Relaxed structures from a DFT study of interstitial H near the interface of SiO2 on Si(111)

They can include metastable forms and reference structures, such as a clean host or a free molecule. Learned potentials proposed many of the starting structures, and made any amorphous part.

A periodic cell (H7O85Si182, charge -1), relaxed in r2SCAN:
274
Lattice="11.5491 0 0 0 13.3358 0 -0.2515 0.7446 30.4363" pbc="T T T"
Si 1.997 3.278 0.564
Si 9.561 3.602 0.568
Si 7.602 0.179 0.661
Si 11.458 0.275 0.671
Si 0.043 6.867 0.709
Si 3.735 6.892 0.712
Si 1.86 10.262 0.723
Si 5.615 10.324 0.688
Si 9.615 10.264 0.67
Si 3.797 0.337 0.809
Si 5.689 3.574 0.814
Si 7.613 6.832 0.815
Si 7.607 9.15 1.31
Si 7.659 2.445 1.393
Si 11.485 2.49 1.42
Si 1.899 5.601 1.38
Si 9.61 5.791 1.464
Si 3.76 9.12 1.495
Si 11.505 9.106 1.478
Si 1.85 12.501 1.452
Si 9.556 12.471 1.468
Si 5.658 5.795 1.558
Si 5.683 12.489 1.55
Si 3.834 2.469 1.726
Si 7.627 9.144 3.725
Si 7.655 2.452 3.781
Si 11.483 2.476 3.796
Si 1.877 5.733 3.768
Si 9.589 5.788 3.821
Si 3.78 9.13 3.843
Si 11.487 9.122 3.828
Si 1.848 12.477 3.818
Si 9.559 12.469 3.824
Si 5.688 5.806 3.891
Si 5.706 12.473 3.887
Si 3.801 2.472 4.015
Si 1.834 1.35 4.649
Si 9.567 1.357 4.605
Si 7.644 4.682 4.586
Si 11.499 4.679 4.621
Si 1.858 7.974 4.575
Si 5.721 8.044 4.612
Si 9.54 8.026 4.58
Si 7.638 11.341 4.605
Si 3.763 11.359 4.632
Si 11.48 11.352 4.61
Si 5.747 1.353 4.671
Si 3.776 4.703 4.701
Si 7.644 4.694 6.949
Si 1.861 8.003 6.939
Si 1.84 1.348 7.006
Si 5.734 1.351 7.013
Si 9.561 1.356 6.967
Si -0.056 4.69 6.975
Si 3.783 4.702 7.032
Si 5.719 8.041 6.973
Si 9.55 8.027 6.957
Si 7.642 11.344 6.968
Si 3.773 11.358 6.991
Si 11.476 11.354 6.968
Si 9.559 3.583 7.746
Si 11.482 6.917 7.748
Si 1.841 10.225 7.744
Si 3.783 0.249 7.781
Si 7.649 0.228 7.771
Si 11.463 0.232 7.785
Si 1.852 3.577 7.783
Si 5.727 3.585 7.759
Si 3.788 6.929 7.768
Si 7.63 6.915 7.764
Si 9.559 10.242 7.774
Si 5.709 10.257 7.771
Si 3.783 0.253 10.148
Si 1.856 3.584 10.132
Si 5.736 3.588 10.105
Si 9.559 3.593 10.098
Si -0.056 6.924 10.112
Si 3.788 6.923 10.118
Si 7.63 6.924 10.134
Si 1.835 10.227 10.102
Si 5.711 10.258 10.131
Si 9.561 10.253 10.141
Si 7.639 13.568 10.123
Si 11.457 13.57 10.144
Si -0.086 2.472 10.892
Si 3.804 2.504 10.891
Si 7.652 2.458 10.889
Si 1.867 5.808 10.914
Si 5.698 5.798 10.916
Si 9.568 5.82 10.888
Si 3.772 9.145 10.885
Si 7.637 9.152 10.928
Si 1.843 12.446 10.884
Si 5.712 12.474 10.937
Si -0.083 9.127 10.953
Si 9.532 12.467 10.97
Si -0.081 2.479 13.237
Si 3.819 2.535 13.239
Si 7.666 2.457 13.24
Si 9.583 5.83 13.238
Si 3.765 9.147 13.227
Si 1.835 12.436 13.231
Si 1.88 5.811 13.278
Si 5.693 5.791 13.278
Si -0.096 9.124 13.333
Si 7.642 9.162 13.293
Si 5.709 12.48 13.304
Si 9.507 12.48 13.346
Si 1.888 1.363 13.849
Si 5.719 1.397 14.029
Si -0.056 4.699 14.028
Si 7.668 4.69 13.951
Si 5.696 8.038 13.965
Si 3.77 11.352 14.036
Si 9.571 1.381 14.131
Si 1.869 8.028 14.068
Si -0.114 11.365 14.077
Si 3.771 4.722 14.189
Si 9.512 8.009 14.154
Si 7.588 11.352 14.203
Si 1.926 1.347 16.133
Si 7.697 4.659 16.268
Si 5.689 8.041 16.283
Si 5.712 1.412 16.373
Si -0.027 4.717 16.375
Si 1.879 8.037 16.424
Si 3.738 11.343 16.384
Si 11.378 11.366 16.434
Si 9.598 1.407 16.529
Si 3.771 4.734 16.638
Si 9.471 7.954 16.558
Si 7.54 11.339 16.629
Si 3.794 13.584 17.043
Si 1.807 3.459 17.15
Si 1.766 10.276 17.117
Si 0.064 13.626 17.078
Si 5.798 3.64 17.168
Si 7.442 6.789 17.184
Si -0.043 6.928 17.188
Si 7.597 13.651 17.205
Si 9.619 3.677 17.263
Si 3.848 7.049 17.328
Si 5.551 10.153 17.298
Si 9.488 10.185 17.323
H 3.749 13.617 18.523
O 0.538 0.465 18.657
O 1.499 3.018 18.726
O 6.895 6.463 18.733
O 7.396 0.55 18.828
O 6.137 3.865 18.776
O 1.661 10.316 18.751
O 9.748 3.905 18.903
O 4.128 7.434 18.934
O 5.234 9.844 18.911
O 9.559 10.03 18.974
Si 0.16 6.825 19.518
Si 1.182 1.657 19.552
Si 6.551 5.161 19.671
H 1.2 5.845 19.905
Si 4.535 8.717 19.881
O 10.242 6.284 20.053
O 0.589 8.296 20.115
Si 9.523 4.825 20.235
Si 1.611 9.566 20.174
O 7.938 11.716 20.152
Si 8.006 13.327 20.204
O 2.534 1.132 20.256
O 9.534 13.81 20.349
Si 8.89 10.431 20.392
O 7.927 4.893 20.471
O 3.137 9.185 20.551
O 0.111 1.942 20.718
O 5.298 5.352 20.689
O 7.988 9.25 21.014
O 5.542 8.473 21.147
O 1.101 10.648 21.248
Si 10.634 0.92 21.441
O 7.214 0.567 21.456
O 4.758 1.421 21.533
O 10.034 10.764 21.461
O 10.138 4.187 21.565
Si 3.159 1.51 21.691
O -0.134 12.933 21.928
Si 6.739 9.143 22.044
Si -0.125 11.323 22.04
O 2.723 3.017 22.109
Si 5.189 5.504 22.303
Si 5.986 0.887 22.425
O 1.406 6.9 22.572
O 6.336 10.595 22.623
O 10 1.794 22.654
O 6.653 6.075 22.663
O 3.949 6.463 22.758
O 2.613 13.827 22.829
Si 10.438 3.349 22.904
H 0.635 7.327 22.952
O 5.099 4.108 23.11
O 5.519 12.917 23.214
O 0.437 3.396 23.251
O 7.187 8.379 23.415
O 6.461 1.951 23.522
Si 2.006 3.42 23.517
Si 2.554 6.393 23.605
O -0.009 10.897 23.575
Si 6.028 11.556 23.884
Si 7.059 6.876 23.994
O 2.411 4.86 24.054
Si 5.933 3.291 24.233
O 9.725 4.006 24.176
Si 2.285 0.746 24.412
O 2.413 2.337 24.642
O 8.438 6.305 24.645
O 0.763 13.665 24.706
O 7.238 4.04 24.776
O 4.817 11.022 24.803
H 9.88 13.108 24.843
O 7.308 11.814 24.859
O 5.807 6.651 25.011
O 2.368 7.208 25.001
Si 0.704 10.632 24.991
O 2.289 10.895 24.955
Si 8.642 4.74 25.096
O 0.553 9.065 25.298
O 3.348 13.247 25.285
O 4.984 3.013 25.495
Si 3.549 11.674 25.575
Si 11.101 13.127 25.648
Si 1.454 7.981 26.09
O 0.012 11.611 26.073
Si 7.507 12.039 26.461
Si 5.756 6.389 26.616
O 9.058 4.626 26.651
O 7.438 13.605 26.845
O 10.86 0.708 26.937
O 0.323 7.162 26.936
O 8.916 11.368 26.915
Si 5.121 3.439 27.062
O 5.943 4.861 27.057
O 7.001 7.286 27.09
O 4.351 6.882 27.201
O 2.44 8.641 27.194
O 3.75 11.475 27.17
O 6.35 11.269 27.254
H 3.759 1.467 27.41
O 1.563 1.689 27.762
O 6.062 2.362 27.812
O 10.99 3.215 27.823
O 10.621 9.42 27.762
O 8.617 2.34 27.904
O 3.749 3.695 27.855
Si 9.459 3.705 27.927
Si 7.323 1.404 28
Si 0.001 1.699 28.025
O 9.432 7.109 28.031
Si 10.881 7.827 28.042
Si 3.739 8.12 28.014
Si 5.001 10.88 28.014
O 4.858 9.275 28.074
Si 9.329 10.35 28.104
Si 7.955 7.72 28.284
Si 2.967 2.298 28.396
O 8.092 9.329 28.364
O 9.233 4.462 29.348
O 11.128 1.089 29.471
O 1.984 3.409 29.532
O -0.027 7.641 29.505
O 3.364 7.665 29.505
O 9.552 11.181 29.467
O 5.076 11.407 29.529
O 7.28 14.043 29.461
O 7.265 7.217 29.64
O 3.586 1.382 29.658
H 1.617 10.972 29.667
H 5.293 4.36 29.775

A periodic cell (H7O85Si182, charge -1), relaxed in r2SCAN:
274
Lattice="11.5491 0 0 0 13.3358 0 -0.2515 0.7446 30.4363" pbc="T T T"
Si 9.536 3.637 0.545
Si 5.591 10.357 0.631
Si 7.61 0.202 0.658
Si 11.385 0.29 0.702
Si 0.031 6.923 0.731
Si 3.757 6.946 0.731
Si 1.843 10.292 0.701
Si 9.571 10.271 0.656
Si 3.8 0.42 0.829
Si 1.975 3.502 0.788
Si 5.663 3.604 0.835
Si 7.61 6.87 0.836
Si 7.57 9.185 1.328
Si 7.643 2.469 1.388
Si 11.461 2.525 1.423
Si 1.835 12.545 1.396
Si 1.895 5.756 1.514
Si 9.606 5.82 1.468
Si 3.749 9.172 1.494
Si 11.481 9.158 1.479
Si 5.674 12.522 1.516
Si 9.52 12.466 1.514
Si 5.658 5.827 1.58
Si 3.818 2.522 1.813
Si 7.606 9.164 3.738
Si 7.643 2.472 3.78
Si 11.469 2.5 3.805
Si 9.582 5.807 3.826
Si 11.47 9.149 3.832
Si 3.771 9.16 3.846
Si 1.839 12.506 3.784
Si 1.87 5.789 3.869
Si 5.682 5.826 3.911
Si 5.689 12.492 3.867
Si 9.535 12.474 3.857
Si 3.792 2.496 4.088
Si 9.553 1.373 4.611
Si 7.639 4.698 4.595
Si 11.482 4.698 4.646
Si 1.846 8.029 4.614
Si 9.526 8.045 4.584
Si 5.705 8.064 4.627
Si 3.748 11.386 4.626
Si 7.61 11.356 4.621
Si 11.476 11.377 4.611
Si 1.815 1.363 4.66
Si 5.746 1.363 4.683
Si 3.776 4.732 4.746
Si 1.826 1.352 7.016
Si 5.73 1.354 7.024
Si 9.551 1.366 6.974
Si 7.639 4.7 6.957
Si 11.48 4.696 6.995
Si 1.851 8.027 6.969
Si 5.708 8.049 6.986
Si 9.54 8.035 6.961
Si 3.762 11.371 6.99
Si 7.624 11.351 6.98
Si 11.473 11.366 6.97
Si 3.779 4.714 7.068
Si 7.643 0.232 7.782
Si 11.451 0.238 7.795
Si 3.775 0.256 7.786
Si 1.843 3.581 7.793
Si 5.726 3.588 7.772
Si 9.548 3.588 7.761
Si 3.778 6.942 7.79
Si 7.622 6.919 7.771
Si 11.471 6.926 7.758
Si 1.834 10.243 7.762
Si 5.693 10.264 7.781
Si 9.551 10.25 7.771
Si 1.847 3.578 10.139
Si 5.734 3.58 10.116
Si 9.551 3.586 10.111
Si -0.064 6.917 10.121
Si 3.78 6.921 10.136
Si 7.625 6.914 10.14
Si 1.829 10.226 10.116
Si 9.556 10.248 10.139
Si 5.701 10.252 10.138
Si 7.634 13.563 10.132
Si 3.777 0.249 10.152
Si 11.45 13.565 10.152
Si 7.647 2.449 10.903
Si 3.798 2.498 10.892
Si 11.457 2.465 10.899
Si 1.859 5.799 10.924
Si 5.692 5.789 10.922
Si 9.563 5.81 10.901
Si 3.764 9.141 10.9
Si 7.631 9.142 10.923
Si 1.838 12.442 10.89
Si 5.705 12.467 10.939
Si -0.09 9.12 10.957
Si 9.527 12.459 10.972
Si -0.085 2.459 13.241
Si 3.814 2.519 13.237
Si 3.76 9.131 13.239
Si 1.832 12.419 13.233
Si 7.665 2.437 13.252
Si 1.874 5.79 13.288
Si 5.687 5.769 13.283
Si 9.584 5.805 13.253
Si -0.103 9.102 13.335
Si 7.64 9.134 13.286
Si 5.706 12.462 13.303
Si 9.503 12.462 13.344
Si 1.885 1.345 13.844
Si 5.71 1.379 14.023
Si -0.054 4.671 14.049
Si 7.662 4.671 13.957
Si 5.693 8.016 13.963
Si 3.767 11.338 14.041
Si 9.573 1.359 14.142
Si 1.863 8.008 14.072
Si 11.43 11.343 14.068
Si 3.765 4.7 14.197
Si 9.507 7.983 14.16
Si 7.588 11.321 14.185
Si 1.926 1.308 16.124
Si 7.689 4.625 16.272
Si 5.686 8.005 16.279
Si 5.705 1.378 16.362
Si -0.016 4.663 16.401
Si 1.874 8.002 16.427
Si 3.739 11.319 16.388
Si 11.373 11.326 16.418
Si 9.606 1.368 16.541
Si 3.765 4.695 16.645
Si 9.47 7.905 16.565
Si 7.548 11.285 16.599
Si 1.764 10.247 17.103
Si 0.077 13.574 17.078
Si 3.789 13.559 17.052
Si 7.595 13.594 17.15
Si 1.82 3.393 17.182
Si 5.793 3.601 17.17
Si 7.428 6.75 17.195
Si -0.039 6.878 17.192
Si 9.608 3.643 17.264
Si 3.845 7.014 17.325
Si 5.555 10.12 17.282
Si 9.495 10.136 17.316
H 3.727 13.627 18.532
O 0.604 13.699 18.636
O 1.57 2.902 18.746
O 6.858 6.422 18.733
O 1.651 10.31 18.728
O 6.12 3.826 18.778
O 7.356 13.776 18.764
O 9.712 3.896 18.896
O 4.127 7.407 18.926
O 5.25 9.811 18.891
O 9.571 9.977 18.962
Si 0.126 6.818 19.529
Si 1.2 1.55 19.584
Si 6.516 5.122 19.683
Si 4.534 8.698 19.867
H 1.143 5.844 19.995
O 10.189 6.288 20.021
O 0.563 8.303 20.064
O 7.883 11.597 20.11
Si 7.974 13.21 20.133
Si 9.491 4.82 20.228
Si 1.601 9.559 20.156
O 9.521 13.637 20.239
O 2.468 0.979 20.384
Si 8.886 10.354 20.383
O 7.896 4.87 20.477
O 3.135 9.185 20.506
O 0.006 1.874 20.613
O 5.263 5.294 20.704
O 8.018 9.139 20.998
O 5.537 8.449 21.133
O 1.082 10.652 21.207
O 7.189 13.854 21.345
Si 10.555 0.845 21.359
O 4.743 1.443 21.499
O 10.014 10.725 21.455
O 10.13 4.201 21.55
Si 3.139 1.536 21.767
O 2.664 3.104 21.887
O 11.36 12.908 21.936
Si 6.757 9.088 22.023
Si -0.141 11.299 22.028
Si 5.985 0.866 22.336
Si 5.14 5.445 22.32
O 9.789 1.74 22.478
O 1.646 7.656 22.629
O 6.442 10.57 22.569
O 6.613 5.995 22.68
Si 10.351 3.235 22.822
O 3.944 6.439 22.79
O 2.701 0.748 23.066
O 0.338 3.056 23.131
H 0.98 8.149 23.118
O 5.591 12.887 23.147
O 5.027 4.071 23.17
Si 1.87 3.503 23.261
O 6.55 1.956 23.376
O 1.825 5.102 23.421
O 7.14 8.314 23.41
Si 2.473 6.556 23.491
O 0.017 10.812 23.544
Si 6.095 11.531 23.822
Si 7.035 6.812 23.992
O 9.684 3.898 24.126
Si 5.953 3.203 24.178
O 2.481 2.739 24.517
O 8.438 6.246 24.595
O 4.915 10.926 24.733
O 0.852 13.738 24.66
Si 2.406 1.05 24.787
O 7.203 4.001 24.803
O 7.365 11.805 24.816
Si 0.8 10.622 24.94
O 2.375 10.887 24.853
H 9.972 13.162 24.895
Si 8.639 4.683 25.044
O 5.819 6.582 25.061
O 2.363 7.015 25.063
O 3.61 13.219 25.141
O 0.668 9.042 25.279
O 5.059 2.737 25.433
Si 3.65 11.674 25.448
Si 11.256 13.154 25.605
O 0.116 11.61 26.016
Si 1.501 7.921 26.092
H 2.325 1.332 26.243
Si 7.557 11.999 26.413
O 9.091 4.624 26.6
Si 5.756 6.228 26.644
O 7.513 13.558 26.839
O 8.96 11.317 26.871
Si 5.07 3.205 26.971
O 5.782 4.666 27.042
O 0.35 7.155 26.966
O 11.045 13.973 26.989
O 3.798 11.41 27.068
O 7.084 6.966 27.16
O 2.51 8.573 27.182
O 6.403 11.248 27.236
O 4.41 6.792 27.301
O 3.598 3.296 27.61
O 5.904 2.121 27.826
O 8.474 2.412 27.835
O 10.643 9.397 27.795
O 10.932 3.158 27.851
Si 9.414 3.708 27.894
Si 5.028 10.844 27.941
Si 7.299 1.339 27.982
Si 3.797 8.084 28.024
Si -0.078 1.651 28.137
O 9.496 7.06 28.127
Si 10.927 7.812 28.08
O 4.924 9.232 28.053
Si 9.31 10.29 28.062
O 8.079 9.235 28.211
Si 7.988 7.624 28.285
O 1.5 1.757 28.353
Si 2.72 2.684 28.804
O 9.196 4.458 29.326
O 9.449 11.112 29.45
O 10.845 1.064 29.521
O 0.044 7.646 29.541
O 3.387 7.685 29.53
O 5.057 11.393 29.468
O 7.344 14.026 29.466
O 2.109 3.951 29.643
H 1.6 10.976 29.646
O 3.644 1.683 29.701
O 7.274 7.243 29.672
H 5.226 4.363 29.794

A periodic cell (H7O85Si182, charge +1), relaxed in HSE06:
274
Lattice="11.5491 0 0 0 13.3358 0 -0.2515 0.7446 30.4363" pbc="T T T"
Si 9.533 3.64 0.553
Si 7.622 0.229 0.682
Si 11.405 0.285 0.707
Si 0.021 6.92 0.73
Si 3.749 6.938 0.734
Si 1.845 10.27 0.711
Si 5.588 10.332 0.686
Si 9.569 10.252 0.676
Si 1.934 3.484 0.778
Si 5.685 3.62 0.829
Si 3.795 0.388 0.89
Si 7.613 6.873 0.852
Si 7.65 2.483 1.422
Si 11.44 2.514 1.441
Si 7.574 9.18 1.37
Si 1.826 12.519 1.411
Si 1.885 5.747 1.501
Si 9.605 5.82 1.483
Si 11.481 9.15 1.499
Si 3.74 9.156 1.526
Si 5.701 12.512 1.532
Si 9.529 12.459 1.5
Si 5.656 5.836 1.586
Si 3.817 2.539 1.755
Si 7.644 2.484 3.806
Si 11.462 2.501 3.822
Si 9.581 5.809 3.839
Si 11.47 9.148 3.846
Si 7.606 9.163 3.767
Si 1.85 12.511 3.803
Si 9.537 12.483 3.85
Si 1.864 5.783 3.861
Si 5.679 5.827 3.917
Si 3.767 9.155 3.87
Si 5.686 12.504 3.887
Si 3.786 2.49 4.05
Si 9.55 1.373 4.621
Si 7.637 4.709 4.608
Si 1.842 8.023 4.621
Si 9.527 8.047 4.598
Si 5.703 8.062 4.64
Si 3.751 11.384 4.637
Si 7.615 11.363 4.621
Si 11.476 11.38 4.606
Si 1.815 1.37 4.659
Si 5.74 1.376 4.684
Si 3.772 4.726 4.728
Si 11.48 4.702 4.653
Si 1.828 1.362 7.017
Si 5.722 1.366 7.026
Si 9.55 1.373 6.981
Si 7.636 4.712 6.966
Si 11.48 4.705 7
Si 1.849 8.03 6.973
Si 9.539 8.042 6.969
Si 5.706 8.055 6.994
Si 3.762 11.381 6.998
Si 7.623 11.364 6.979
Si 11.473 11.378 6.967
Si 3.776 4.714 7.054
Si 7.638 0.243 7.777
Si 11.452 0.248 7.791
Si 3.772 0.266 7.789
Si 1.843 3.589 7.79
Si 5.721 3.599 7.769
Si 9.547 3.597 7.758
Si 3.776 6.943 7.78
Si 7.621 6.931 7.776
Si 11.47 6.934 7.761
Si 1.833 10.251 7.756
Si 5.694 10.273 7.777
Si 9.552 10.262 7.764
Si 1.849 3.59 10.136
Si 5.73 3.595 10.112
Si 9.55 3.6 10.106
Si -0.064 6.933 10.12
Si 3.779 6.93 10.125
Si 7.622 6.931 10.14
Si 1.828 10.242 10.109
Si 5.701 10.269 10.133
Si 9.555 10.264 10.131
Si 7.63 13.577 10.126
Si 11.45 13.58 10.147
Si 3.774 0.264 10.155
Si 3.798 2.512 10.891
Si 7.644 2.463 10.889
Si 11.457 2.48 10.887
Si 1.859 5.813 10.912
Si 5.69 5.805 10.914
Si 9.561 5.825 10.887
Si -0.091 9.138 10.947
Si 3.763 9.154 10.881
Si 7.631 9.162 10.916
Si 1.835 12.457 10.886
Si 5.704 12.483 10.935
Si 9.525 12.474 10.961
Si -0.084 2.481 13.228
Si 3.815 2.538 13.236
Si 7.66 2.457 13.235
Si 9.58 5.826 13.233
Si 3.76 9.149 13.219
Si 1.827 12.439 13.23
Si 1.875 5.81 13.272
Si 5.685 5.791 13.272
Si -0.102 9.127 13.323
Si 7.637 9.162 13.277
Si 5.704 12.483 13.299
Si 9.501 12.48 13.333
Si 1.883 1.366 13.837
Si 7.66 4.69 13.932
Si 5.693 8.039 13.947
Si 5.713 1.398 14.019
Si -0.057 4.697 14.021
Si 1.863 8.028 14.048
Si 3.764 11.353 14.021
Si 9.57 1.381 14.111
Si 9.507 8.006 14.129
Si 11.425 11.366 14.067
Si 3.765 4.723 14.183
Si 7.586 11.348 14.183
Si 1.927 1.341 16.119
Si 7.688 4.651 16.245
Si 5.688 8.036 16.263
Si 5.711 1.406 16.361
Si -0.021 4.707 16.367
Si 1.877 8.029 16.399
Si 3.733 11.339 16.366
Si 11.367 11.356 16.423
Si 9.604 1.402 16.5
Si 9.469 7.936 16.523
Si 3.768 4.729 16.626
Si 7.542 11.325 16.602
Si 3.794 13.578 17.023
Si 1.811 3.445 17.148
Si 1.76 10.267 17.084
Si 0.067 13.617 17.058
Si 5.795 3.635 17.153
Si 9.612 3.673 17.227
Si 7.44 6.779 17.157
Si -0.044 6.922 17.163
Si 7.607 13.637 17.159
Si 3.848 7.047 17.305
Si 5.55 10.15 17.269
Si 9.481 10.153 17.302
H 3.742 13.614 18.502
O 0.543 13.789 18.637
O 1.525 2.988 18.725
O 6.907 6.452 18.709
O 1.646 10.296 18.714
O 7.43 0.523 18.784
O 6.134 3.866 18.761
O 9.725 3.907 18.865
O 4.135 7.441 18.907
O 5.24 9.847 18.881
O 9.535 9.932 18.949
Si 1.196 1.627 19.54
Si 0.164 6.82 19.493
Si 6.561 5.157 19.649
Si 4.533 8.728 19.848
H 1.203 5.838 19.874
O 10.251 6.271 20.032
O 0.601 8.28 20.106
Si 1.611 9.557 20.138
O 7.975 11.664 20.072
Si 8.027 13.269 20.144
Si 9.523 4.82 20.197
O 2.54 1.094 20.264
O 9.535 13.782 20.345
Si 8.896 10.373 20.364
O 7.931 4.896 20.462
O 3.137 9.191 20.516
O 0.129 1.895 20.717
O 5.315 5.345 20.683
O 5.522 8.502 21.135
O 7.98 9.244 21.06
O 1.112 10.649 21.208
Si 10.636 0.887 21.429
O 10.047 10.719 21.419
O 7.186 13.774 21.39
O 10.151 4.157 21.511
O 4.764 1.398 21.553
Si 3.166 1.462 21.694
O -0.16 12.896 21.947
Si 6.702 9.165 22.046
Si -0.123 11.284 22.003
O 2.714 2.955 22.14
Si 5.186 5.49 22.287
Si 6.035 0.876 22.382
O 10.012 1.777 22.639
O 1.387 6.807 22.597
O 6.309 10.63 22.617
O 6.63 6.075 22.687
O 3.937 6.419 22.767
O 2.647 13.773 22.847
Si 10.432 3.338 22.854
H 0.601 7.214 22.96
O 5.114 4.096 23.111
O 0.418 3.411 23.262
O 5.578 12.995 23.312
O 6.636 2.011 23.35
O 7.083 8.4 23.445
Si 1.982 3.378 23.524
O 0.008 10.822 23.534
Si 2.549 6.326 23.614
Si 6.035 11.576 23.887
Si 7.018 6.89 24.006
Si 6.023 3.256 24.138
O 9.683 4.015 24.103
O 2.438 4.795 24.084
Si 2.266 0.7 24.401
O 8.42 6.333 24.622
O 2.351 2.288 24.663
O 0.748 13.599 24.683
O 7.226 4.057 24.827
O 4.818 11.057 24.808
Si 0.716 10.563 24.943
O 2.294 10.87 24.946
O 7.32 11.773 24.873
H 9.849 13.092 24.865
Si 8.65 4.771 25.046
O 2.376 7.128 25.022
O 5.804 6.615 25.07
O 0.586 9.004 25.288
O 5.088 2.764 25.374
O 3.293 13.243 25.365
Si 3.536 11.657 25.58
Si 11.102 13.037 25.613
O -0.003 11.525 26.024
Si 1.474 7.926 26.092
Si 7.512 11.999 26.462
O 9.118 4.674 26.596
Si 5.733 6.248 26.645
Si 5.053 3.232 26.904
O 8.922 11.352 26.924
O 7.446 13.572 26.859
O 5.753 4.673 27.037
O 0.346 7.138 26.973
O 10.951 13.916 26.954
O 7.059 6.947 27.189
O 2.479 8.58 27.183
O 3.749 11.446 27.177
O 4.379 6.792 27.297
O 6.349 11.27 27.279
O 3.555 3.311 27.51
O 5.752 2.076 27.841
O 8.316 2.512 27.763
O 10.849 3.086 27.807
O 10.617 9.387 27.783
Si 9.365 3.726 27.877
Si 7.232 1.369 27.979
O 1.504 1.745 28.037
Si 3.761 8.079 28.028
O 4.884 9.231 28.047
Si 5 10.835 28.005
Si -0.112 1.606 28.069
O 9.48 7.059 28.119
Si 10.91 7.807 28.078
Si 9.291 10.277 28.074
O 8.055 9.232 28.174
Si 7.977 7.625 28.29
Si 2.599 2.729 28.637
H 4.504 1.575 29.084
O 9.203 4.43 29.329
O 7.287 0.777 29.473
O 10.992 1.035 29.503
O 3.63 1.647 29.541
O 0.017 7.651 29.539
O 3.371 7.682 29.532
O 9.434 11.072 29.469
O 5.046 11.376 29.521
O 1.996 3.846 29.603
O 7.284 7.268 29.686
H 1.606 10.974 29.656
H 5.269 4.357 29.783
